Relaxed structures: R-3c Ga2O3(01-12) on P3121 AlPO4(10-10)

2 cells of Ga2O3(01-12) on 1 of AlPO4(10-10), with [2-1-10] along [1-210]; the film is strained by +2.3% and −1.9% in the plane and +0.1% along its normal. The learned potential PET-MAD placed the film on the substrate, for up to three pairs of terminations. DFT then relaxed up to 6 Å on each side of the interface, with the rest of the substrate held and the rest of the film rigid, and the same atoms of each slab alone.

The interface (15 Al, 40 Ga, 120 O and 15 P atoms), relaxed in r2SCAN+rVV10:
190
Lattice="4.8919 0 0 0 10.8831 0 0 0 56" pbc="T T F"
O 4.5 2.461 7.242
O 2.451 1.32 8.279
P 3.928 1.812 8.407
O 4.664 0.504 8.913
Al 1.43 0.247 9.082
O 3.707 8.447 9.616
O 3.943 2.711 9.711
O 1.906 10.123 10.342
P 2.846 8.904 10.702
Al 3.436 2.731 11.306
O 1.879 7.85 11.287
O 1.774 2.127 11.478
O 3.637 9.487 11.946
O 3.629 4.21 12.13
O 4.44 1.387 12.426
O 4.465 6.528 12.532
Al 1.153 7.257 12.709
P 1.083 1.711 12.777
P 3.583 5.421 13.079
Al 3.459 10.724 13.085
O 1.815 0.494 13.335
O 2.152 5.903 13.267
O 1.104 2.861 13.764
O 1.078 8.542 13.925
O 4.102 4.93 14.435
O 4.196 10.214 14.571
Al 0.189 3.628 15.053
P 0.192 9.069 15.053
O 4.196 7.925 15.534
O 4.102 2.325 15.67
O 1.083 9.581 16.178
O 1.154 4.297 16.328
O 2.153 1.303 16.795
O 1.988 6.586 16.809
P 3.573 1.814 17.005
Al 3.575 7.255 17.008
Al 1.129 0 17.334
P 1.127 5.442 17.337
O 4.434 0.669 17.533
O 4.599 5.953 17.547
O 3.6 2.959 18.014
O 3.529 8.558 18.164
O 1.656 4.93 18.672
O 1.75 10.214 18.808
Al 2.635 3.628 19.289
P 2.638 9.069 19.289
O 1.75 7.925 19.771
O 1.656 2.325 19.907
O 3.529 9.581 20.414
O 3.6 4.297 20.564
O 4.599 1.303 21.032
O 4.434 6.586 21.046
P 1.127 1.814 21.242
Al 1.129 7.255 21.244
Al 3.575 0 21.571
P 3.573 5.442 21.573
O 1.988 0.669 21.769
O 2.153 5.953 21.783
O 1.154 2.959 22.251
O 1.083 8.558 22.401
O 4.102 4.93 22.908
O 4.196 10.214 23.044
Al 0.189 3.628 23.526
P 0.192 9.069 23.526
O 4.196 7.925 24.007
O 4.102 2.325 24.143
O 1.067 9.596 24.667
O 1.197 4.297 24.756
O 1.866 6.706 24.94
O 2.188 1.323 25.375
P 3.615 1.841 25.519
Al 3.456 7.331 25.456
P 1.2 5.531 25.639
O 4.55 5.851 25.949
Al 1.173 10.866 25.902
O 4.491 0.717 26.048
O 3.678 3.044 26.467
O 3.219 8.31 26.813
O 1.978 5.215 26.9
Al 3.613 4.622 27.147
O 1.733 10.177 27.372
P 2.245 8.832 27.935
O 1.094 7.84 28.195
O 4.598 4.864 28.492
O 2.915 8.905 29.285
O 2.772 6.118 29.498
P 4.027 5.337 29.872
Al 1.684 7.447 29.956
O 0.185 6.323 30.471
O 3.805 4.068 30.645
O 1.581 8.178 31.566
O 2.225 0.176 32.071
O 1.337 2.907 32.135
O 2.266 5.656 32.205
Ga 2.944 3.824 32.336
Ga 2.864 9.28 32.393
Ga 0.685 1.137 32.484
Ga 0.616 6.461 32.463
O 3.982 2.227 33.047
O 4.046 7.751 33.011
O 4.491 10.376 33.004
O 4.505 4.992 33.186
Ga 3.03 0.767 33.825
Ga 0.566 3.48 33.869
Ga 3.01 6.155 33.894
Ga 0.427 8.923 33.977
O 2.186 9.581 34.215
O 1.315 1.46 34.312
O 2.259 4.217 34.319
O 1.298 7.039 34.26
O 3.72 0.543 35.614
O 4.689 3.276 35.657
O 3.724 6.048 35.667
O 4.621 8.747 35.69
Ga 0.522 1.367 36.015
Ga 2.977 4.056 36.024
Ga 0.543 6.793 36.015
Ga 2.923 9.539 36.004
O 2.018 2.559 36.798
O 1.48 5.293 36.784
O 1.992 8.017 36.777
O 1.476 10.722 36.765
Ga 2.956 1.053 37.525
Ga 0.525 3.773 37.526
Ga 2.956 6.495 37.525
Ga 0.525 9.215 37.526
O 4.665 1.839 37.865
O 3.709 4.561 37.865
O 4.665 7.28 37.865
O 3.709 10.002 37.865
O 2.218 0.898 39.293
O 1.263 3.619 39.294
O 2.218 6.339 39.293
O 1.263 9.06 39.294
Ga 0.511 1.683 39.632
Ga 2.971 4.405 39.632
Ga 0.511 7.125 39.632
Ga 2.971 9.846 39.632
O 4.45 0.175 40.396
O 3.924 2.894 40.395
O 4.45 5.616 40.396
O 3.924 8.336 40.395
Ga 2.971 1.384 41.159
Ga 0.51 4.105 41.158
Ga 2.971 6.825 41.159
Ga 0.51 9.547 41.158
O 1.263 2.171 41.498
O 2.219 4.891 41.498
O 1.263 7.613 41.498
O 2.219 10.332 41.498
O 3.709 1.229 42.927
O 4.664 3.95 42.925
O 3.709 6.671 42.927
O 4.664 9.391 42.925
Ga 0.525 2.015 43.265
Ga 2.957 4.735 43.265
Ga 0.525 7.457 43.265
Ga 2.957 10.177 43.265
O 1.478 0.505 44.028
O 2.004 3.227 44.029
O 1.478 5.946 44.028
O 2.004 8.668 44.029
Ga 2.955 1.711 44.779
Ga 0.526 4.432 44.78
Ga 2.955 7.153 44.779
Ga 0.526 9.873 44.78
O 4.655 2.502 45.153
O 3.721 5.222 45.154
O 4.655 7.944 45.153
O 3.721 10.664 45.154
O 2.195 1.576 46.505
O 1.286 4.297 46.505
O 2.195 7.018 46.505
O 1.286 9.739 46.505
Ga 0.476 2.343 46.938
Ga 3.006 5.063 46.938
Ga 0.476 7.784 46.938
Ga 3.006 10.505 46.938
O 4.453 0.829 47.756
O 3.921 3.548 47.754
O 4.453 6.271 47.756
O 3.921 8.99 47.754
Ga 2.815 1.99 48.315
Ga 0.666 4.711 48.316
Ga 2.815 7.432 48.315
Ga 0.666 10.153 48.316
O 2.22 0.197 48.73
O 1.261 2.919 48.733
O 2.22 5.639 48.73
O 1.261 8.361 48.733

The strained slab of R-3c Ga2O3(01-12) alone (40 Ga and 60 O atoms), relaxed in r2SCAN+rVV10:
100
Lattice="4.8919 0 0 0 10.8831 0 0 0 30.24" pbc="T T F"
O 2.19 0.147 6.804
O 1.247 2.868 6.804
O 2.191 5.589 6.804
O 1.247 8.31 6.804
Ga 0.642 1.08 7.21
Ga 2.796 3.801 7.211
Ga 0.642 6.521 7.21
Ga 2.795 9.242 7.21
O 3.899 2.24 7.768
O 4.431 4.961 7.767
O 3.899 7.681 7.767
O 4.431 10.402 7.768
Ga 2.982 0.725 8.582
Ga 0.456 3.446 8.582
Ga 2.982 6.167 8.582
Ga 0.456 8.887 8.582
O 1.263 1.484 9.023
O 2.174 4.204 9.024
O 1.263 6.925 9.024
O 2.175 9.646 9.023
O 3.696 0.566 10.364
O 4.633 3.286 10.364
O 3.696 6.007 10.364
O 4.633 8.728 10.364
Ga 0.503 1.353 10.746
Ga 2.934 4.074 10.746
Ga 0.503 6.794 10.746
Ga 2.934 9.516 10.746
O 1.983 2.564 11.508
O 1.454 5.284 11.508
O 1.983 8.006 11.508
O 1.454 10.726 11.508
Ga 2.934 1.051 12.244
Ga 0.503 3.771 12.245
Ga 2.934 6.492 12.244
Ga 0.503 9.212 12.245
O 4.643 1.836 12.584
O 3.687 4.558 12.584
O 4.643 7.278 12.584
O 3.687 10 12.584
O 2.196 0.895 14.012
O 1.241 3.616 14.013
O 2.196 6.337 14.012
O 1.241 9.058 14.013
Ga 0.489 1.681 14.351
Ga 2.949 4.402 14.351
Ga 0.489 7.122 14.351
Ga 2.949 9.844 14.351
O 4.428 0.172 15.115
O 3.902 2.892 15.114
O 4.428 5.614 15.115
O 3.902 8.333 15.114
Ga 2.949 1.381 15.878
Ga 0.488 4.103 15.877
Ga 2.949 6.823 15.878
Ga 0.488 9.544 15.877
O 1.241 2.169 16.216
O 2.197 4.888 16.216
O 1.241 7.61 16.216
O 2.197 10.33 16.216
O 3.687 1.227 17.646
O 4.642 3.947 17.644
O 3.687 6.668 17.646
O 4.642 9.389 17.644
Ga 0.503 2.013 17.984
Ga 2.935 4.733 17.984
Ga 0.503 7.454 17.984
Ga 2.935 10.174 17.984
O 1.456 0.502 18.747
O 1.982 3.224 18.748
O 1.456 5.944 18.747
O 1.982 8.666 18.748
Ga 2.933 1.708 19.498
Ga 0.504 4.429 19.499
Ga 2.933 7.15 19.498
Ga 0.504 9.871 19.499
O 4.633 2.5 19.872
O 3.699 5.22 19.873
O 4.633 7.941 19.872
O 3.699 10.661 19.873
O 2.173 1.574 21.224
O 1.264 4.295 21.224
O 2.173 7.015 21.224
O 1.264 9.736 21.224
Ga 0.454 2.34 21.657
Ga 2.984 5.061 21.657
Ga 0.454 7.782 21.657
Ga 2.984 10.502 21.657
O 4.431 0.827 22.475
O 3.899 3.546 22.473
O 4.431 6.268 22.475
O 3.899 8.987 22.473
Ga 2.793 1.987 23.034
Ga 0.643 4.709 23.035
Ga 2.793 7.429 23.034
Ga 0.643 10.15 23.035
O 2.198 0.195 23.449
O 2.198 5.636 23.449
O 1.239 2.917 23.452
O 1.239 8.358 23.452
